Relaxed structures: CdSe/Zn0.75Cd0.25Se0.5Te0.5 on Zn0.125Cd0.875Se(001)

Each layer is strained to the substrate's lattice, and an alloy is one quasirandom cell.

Bulk Zn0.75Cd0.25Se0.5Te0.5, strained in its (001) plane (4 Cd, 8 Se, 8 Te and 12 Zn atoms), relaxed in r2SCAN+rVV10:
32
Lattice="8.5659 0 0 0 8.5659 0 0 0 11.749" pbc="T T T"
Zn 4.146 4.312 0.617
Zn 0.124 4.401 0.714
Cd 4.247 8.549 0.712
Zn 0.029 8.431 0.785
Te 6.401 4.409 2.03
Se 2.15 4.318 2.125
Se 6.52 8.407 2.095
Se 2.038 8.533 2.202
Zn 2.076 2.153 3.425
Cd 6.514 2.05 3.512
Zn 2.17 6.417 3.53
Zn 6.396 6.498 3.626
Se 4.256 6.483 4.857
Te 4.168 2.102 4.971
Te 0.031 6.45 5.127
Te 0.137 2.117 5.217
Cd 4.28 4.422 6.494
Zn 0.026 4.308 6.649
Cd 4.158 8.44 6.643
Zn 0.116 8.541 6.771
Te 2.096 4.317 8.221
Te 6.487 4.314 8.203
Te 6.473 8.539 8.234
Se 2.075 8.533 8.278
Zn 2.193 2.065 9.61
Zn 6.353 2.158 9.696
Zn 2.106 6.501 9.681
Zn 6.467 6.413 9.785
Se 4.242 2.223 11.004
Se 4.239 6.352 10.964
Te 0.024 2.113 11.126
Se 0.052 6.445 11.08

A superlattice of the two layers (30 Cd, 36 Se, 12 Te and 18 Zn atoms), relaxed in r2SCAN:
96
Lattice="8.5659 0 0 0 8.5659 0 0 0 36.2199" pbc="T T T"
Cd 4.264 4.399 0.675
Cd 4.241 8.464 0.712
Cd 0.011 4.335 0.837
Cd 0.035 8.522 0.814
Se 2.184 4.324 2.332
Se 6.377 4.31 2.292
Se 6.394 8.547 2.277
Se 2.17 8.53 2.36
Cd 6.395 2.139 3.821
Cd 2.162 2.153 3.847
Cd 2.152 6.417 3.939
Cd 6.416 6.434 3.875
Se 4.286 2.146 5.42
Se 8.554 2.146 5.37
Se 8.549 6.422 5.435
Se 4.302 6.424 5.459
Cd 4.281 0.014 6.984
Cd 8.562 0.022 6.954
Cd 4.282 4.272 6.993
Cd 8.56 4.263 6.964
Se 2.132 0.002 8.519
Se 6.429 0.002 8.518
Se 2.131 4.28 8.53
Se 6.429 4.28 8.529
Cd 2.14 2.135 10.083
Cd 6.42 2.136 10.071
Cd 2.141 6.429 10.081
Cd 6.419 6.428 10.071
Se 4.287 2.135 11.626
Se 8.556 2.122 11.618
Se 4.286 6.426 11.638
Se 8.557 6.437 11.624
Cd 8.549 4.277 13.14
Cd 4.308 0.004 13.192
Cd 8.531 0 13.196
Cd 4.293 4.272 13.183
Se 2.137 0.022 14.704
Se 2.119 4.248 14.685
Se 6.44 4.264 14.73
Se 6.419 0.007 14.793
Cd 2.124 6.413 16.18
Cd 2.092 2.139 16.283
Cd 6.458 2.165 16.344
Cd 6.441 6.39 16.302
Se 4.248 2.246 17.813
Se 4.232 6.316 17.759
Se 0.052 6.415 17.819
Se 0.02 2.11 17.927
Zn 0.097 4.305 19.142
Zn 4.147 4.301 19.165
Zn 0.033 8.495 19.179
Cd 4.235 8.547 19.198
Te 6.42 4.382 20.517
Se 6.538 8.418 20.522
Se 2.111 4.301 20.592
Se 2.01 8.544 20.649
Zn 2.076 2.148 21.892
Cd 6.521 2.026 21.991
Zn 2.144 6.419 21.98
Zn 6.412 6.506 22.053
Se 4.257 6.487 23.284
Te 4.167 2.099 23.437
Te 0.025 6.456 23.586
Te 0.142 2.113 23.685
Cd 4.287 4.433 24.944
Zn 0.025 4.311 25.101
Cd 4.175 8.43 25.098
Zn 0.135 8.538 25.225
Te 2.096 4.325 26.671
Te 6.493 4.317 26.662
Se 2.084 8.533 26.732
Te 6.49 8.536 26.691
Zn 2.189 2.071 28.06
Zn 2.101 6.505 28.141
Zn 6.368 2.155 28.151
Zn 6.479 6.417 28.248
Se 4.244 2.223 29.436
Se 4.242 6.359 29.403
Te 0.033 2.117 29.603
Se 0.059 6.456 29.562
Zn 4.147 4.314 30.789
Zn 0.14 4.41 30.947
Cd 4.257 8.556 30.896
Zn 0.037 8.44 31.035
Te 6.38 4.418 32.208
Se 2.193 4.328 32.334
Se 6.497 8.42 32.321
Se 2.082 8.54 32.429
Zn 2.136 2.168 33.647
Cd 6.467 2.085 33.718
Zn 2.24 6.423 33.768
Zn 6.327 6.484 33.824
Te 0.014 6.418 35.212
Se 4.27 6.449 35.191
Te 4.18 2.132 35.278
Te 0.137 2.157 35.333
